Relaxed structures: P42/mnm TaO2(100) on P63/mmc BN(0001)

3 cells of TaO2(100) on 8 of BN(0001), with [010] along [11-20]; the film is strained by +1.3% and +1.1% in the plane and −1.6% along its normal. The learned potential PET-MAD placed the film on the substrate, for up to three pairs of terminations. DFT then relaxed up to 6 Å on each side of the interface, with the rest of the substrate held and the rest of the film rigid, and the same atoms of each slab alone.

The strained slab of P42/mnm TaO2(100) alone (30 O and 15 Ta atoms), relaxed in r2SCAN+rVV10:
45
Lattice="5.0046 0 0 0 8.6682 0 0 0 25.6" pbc="T T F"
O 1.188 2.144 6.611
O 0.58 5.062 7.056
O 0.579 7.895 7.057
Ta 1.289 0.82 8.019
Ta 1.29 3.469 8.019
Ta 1.056 6.479 8.177
O 2.612 2.143 8.773
O 2.4 5.055 8.847
O 2.399 7.902 8.847
O 4.908 0.678 9.364
O 4.908 3.611 9.363
O 4.713 6.478 9.499
Ta 3.782 2.146 10.428
Ta 3.698 4.87 10.459
Ta 3.698 8.086 10.459
O 2.692 6.479 11.347
O 2.592 0.727 11.45
O 2.591 3.561 11.452
O 0.118 5.051 11.831
O 0.118 7.907 11.831
O 0.166 2.144 11.855
Ta 1.192 0.701 12.876
Ta 1.192 3.59 12.876
Ta 1.192 6.479 12.876
O 2.252 2.145 13.947
O 2.252 5.035 13.947
O 2.252 7.924 13.947
O 4.802 0.695 14.318
O 4.802 3.584 14.318
O 4.802 6.473 14.318
Ta 3.675 2.141 15.306
Ta 3.675 5.03 15.306
Ta 3.675 7.92 15.306
O 2.577 0.696 16.392
O 2.577 3.586 16.392
O 2.577 6.475 16.392
O 4.95 2.148 16.904
O 4.95 5.037 16.904
O 4.95 7.927 16.904
Ta 1.168 0.705 17.674
Ta 1.168 3.595 17.674
Ta 1.168 6.484 17.674
O 1.525 2.148 18.919
O 1.525 5.037 18.919
O 1.525 7.927 18.919
